Relaxed structures: R-3m PtCoO2(11-20) on Fm-3m TaN(100)

2 cells of PtCoO2(11-20) on 6 of TaN(100), with [1-10-1] along [011]; the film is strained by +2.8% and −2.9% in the plane and +0.3% along its normal. The learned potential PET-MAD placed the film on the substrate, for up to three pairs of terminations. DFT then relaxed up to 6 Å on each side of the interface, with the rest of the substrate held and the rest of the film rigid, and the same atoms of each slab alone.

The interface (18 Co, 36 N, 36 O, 18 Pt and 36 Ta atoms), relaxed in r2SCAN+rVV10:
144
Lattice="-6.2063 0 0 -3.1032 -9.3095 0 0 0 38.4" pbc="T T F"
N -6.484 -6.307 6.874
N -3.381 -6.307 6.874
N -6.484 -3.204 6.874
N -3.381 -3.204 6.874
N -3.381 -0.101 6.874
N -0.277 -0.101 6.874
Ta -8.037 -7.862 7.235
Ta -4.934 -7.862 7.235
Ta -4.934 -4.759 7.235
Ta -1.831 -4.759 7.235
Ta -4.934 -1.655 7.235
Ta -1.831 -1.655 7.235
Ta -6.444 -6.285 9.16
Ta -3.341 -6.285 9.16
Ta -6.444 -3.182 9.16
Ta -3.341 -3.182 9.16
Ta -3.341 -0.079 9.16
Ta -0.238 -0.079 9.16
N -7.995 -7.833 9.411
N -4.892 -7.833 9.411
N -4.892 -4.73 9.411
N -1.789 -4.73 9.411
N -4.892 -1.627 9.411
N -1.789 -1.627 9.411
N -6.507 -6.299 11.415
N -3.404 -6.299 11.415
N -6.507 -3.196 11.415
N -3.404 -3.196 11.415
N -3.404 -0.093 11.415
N -0.301 -0.093 11.415
Ta -8.05 -7.848 11.626
Ta -4.947 -7.848 11.626
Ta -4.947 -4.745 11.626
Ta -1.844 -4.745 11.626
Ta -4.947 -1.641 11.626
Ta -1.844 -1.641 11.626
Ta -3.385 -9.124 13.559
Ta -3.373 -2.939 13.618
Ta -6.459 -6.122 13.667
N -4.723 -4.655 13.705
N -2.029 -4.689 13.721
Ta -6.489 -3.311 13.694
N -5.143 -1.577 13.69
N -1.62 -1.567 13.709
N -7.86 -7.767 13.775
Ta -3.379 -0.172 13.773
N -5.103 -7.802 13.873
Ta -3.4 -6.408 13.858
N -0.298 -0.123 15.743
Ta -5.096 -4.724 15.805
Ta -1.704 -4.694 15.826
Ta -4.881 -1.558 15.781
Ta -1.881 -1.555 15.832
Ta -8.146 -7.83 15.943
N -3.402 -3.186 15.855
N -6.483 -3.066 15.884
N -6.511 -6.345 16.034
N -6.49 -9.304 16.099
Ta -4.864 -7.815 16.087
N -3.389 -6.13 16.138
Ta -3.374 -9.206 17.947
N -5.085 -4.648 17.941
N -5.003 -1.617 17.853
N -1.828 -1.637 17.949
N -1.734 -4.488 17.978
Ta -3.431 -3.243 18.048
N -7.983 -7.869 18.098
Ta -6.577 -6.276 18.283
Ta -3.304 -6.15 18.338
N -4.902 -7.762 18.369
Ta -6.411 -3.021 18.721
Ta -3.397 -0.375 18.674
O -3.643 -5.019 20.14
Co -5.667 -7.885 20.222
Co -4.073 -2.989 20.201
O -6.023 -6.068 20.289
O -4.405 -1.14 20.326
O -2.126 -0.372 20.305
Pt -6.368 -0.779 20.432
Pt -7.946 -5.567 20.473
Pt -7.102 -3.18 21.627
O -4.369 -7.327 21.735
Co -4.783 -5.498 21.652
O -5.184 -3.676 21.696
O -2.828 -2.646 21.691
O -6.726 -8.287 21.761
Pt -8.669 -7.818 21.81
Co -3.231 -0.811 21.761
Co -5.539 -7.796 23.134
O -5.931 -5.954 23.123
O -3.603 -4.993 23.099
Co -4.002 -3.16 23.104
Pt -7.866 -5.453 23.165
O -4.399 -1.317 23.153
Pt -6.329 -0.832 23.179
O -2.046 -0.337 23.154
O -4.369 -7.309 24.548
Co -4.766 -5.472 24.528
O -5.163 -3.633 24.524
Pt -7.096 -3.145 24.502
O -2.824 -2.665 24.523
Co -3.221 -0.824 24.547
O -6.717 -8.288 24.55
Pt -8.646 -7.797 24.557
Co -5.543 -7.805 25.951
O -5.935 -5.954 25.952
Pt -7.87 -5.475 25.953
O -3.601 -5 25.952
Co -3.991 -3.15 25.951
O -4.383 -1.299 25.952
Pt -6.319 -0.821 25.953
O -2.049 -0.346 25.952
O -6.711 -8.291 27.349
Pt -8.647 -7.804 27.326
O -4.376 -7.317 27.35
O -5.159 -3.637 27.349
Pt -7.095 -3.149 27.326
O -2.824 -2.663 27.35
Co -4.767 -5.477 27.356
Co -3.216 -0.823 27.356
Co -5.543 -7.805 28.749
O -5.937 -5.966 28.745
Pt -7.872 -5.478 28.687
O -3.6 -4.99 28.747
Co -3.991 -3.15 28.749
O -4.386 -1.311 28.745
Pt -6.321 -0.823 28.687
O -2.049 -0.335 28.747
O -6.736 -8.314 30.157
Pt -8.646 -7.804 30.172
O -4.352 -7.296 30.16
Co -4.768 -5.478 30.212
O -5.184 -3.659 30.157
Pt -7.095 -3.15 30.172
O -2.8 -2.641 30.16
Co -3.217 -0.823 30.212
Pt -7.871 -5.475 31.345
Pt -6.319 -0.82 31.345
Co -5.547 -7.803 31.478
O -5.996 -6.018 31.521
O -3.539 -4.933 31.519
Co -3.995 -3.148 31.478
O -4.445 -1.363 31.521
O -1.987 -0.278 31.519

The strained slab of R-3m PtCoO2(11-20) alone (18 Co, 36 O and 18 Pt atoms), relaxed in r2SCAN+rVV10:
72
Lattice="-6.2063 0 0 -3.1032 -9.3095 0 0 0 25.6" pbc="T T F"
Co -5.494 -7.81 7.25
O -5.934 -6.022 7.192
O -3.502 -4.943 7.192
Co -3.942 -3.155 7.25
O -4.382 -1.367 7.192
O -1.951 -0.288 7.192
Pt -7.821 -5.483 7.372
Pt -6.27 -0.828 7.372
Pt -8.597 -7.81 8.547
Co -4.718 -5.482 8.517
Pt -7.045 -3.155 8.547
Co -3.166 -0.828 8.517
O -6.679 -8.313 8.572
O -4.309 -7.307 8.572
O -5.127 -3.658 8.572
O -2.757 -2.653 8.572
Co -5.494 -7.81 9.988
O -5.89 -5.972 9.997
O -3.545 -4.993 9.998
Co -3.942 -3.155 9.988
O -4.339 -1.318 9.997
O -1.994 -0.338 9.998
Pt -7.821 -5.483 10.064
Pt -6.269 -0.828 10.064
O -6.665 -8.297 11.392
Pt -8.596 -7.809 11.389
O -4.321 -7.323 11.392
Co -4.718 -5.483 11.387
O -5.114 -3.643 11.392
Pt -7.045 -3.155 11.389
O -2.77 -2.668 11.392
Co -3.166 -0.828 11.387
Co -5.493 -7.811 12.803
O -5.885 -5.96 12.804
Pt -7.821 -5.481 12.804
O -3.551 -5.006 12.804
Co -3.941 -3.156 12.803
O -4.334 -1.305 12.804
Pt -6.269 -0.826 12.804
O -1.999 -0.352 12.804
O -6.661 -8.297 14.201
Pt -8.597 -7.81 14.178
O -4.326 -7.323 14.201
Co -4.718 -5.483 14.208
O -5.11 -3.643 14.201
Pt -7.046 -3.155 14.178
O -2.774 -2.669 14.201
Co -3.166 -0.829 14.208
Pt -7.823 -5.484 15.539
Pt -6.271 -0.829 15.539
Co -5.493 -7.811 15.601
O -5.888 -5.972 15.597
O -3.55 -4.996 15.599
Co -3.941 -3.156 15.601
O -4.336 -1.317 15.597
O -1.999 -0.341 15.599
O -6.686 -8.32 17.009
Pt -8.597 -7.81 17.023
O -4.302 -7.302 17.012
O -5.135 -3.665 17.009
Pt -7.045 -3.155 17.023
O -2.75 -2.647 17.012
Co -4.719 -5.484 17.064
Co -3.167 -0.829 17.064
Pt -7.821 -5.481 18.197
Pt -6.269 -0.826 18.197
Co -5.497 -7.809 18.33
Co -3.946 -3.154 18.33
O -5.947 -6.024 18.373
O -3.489 -4.939 18.37
O -4.395 -1.369 18.373
O -1.938 -0.284 18.37
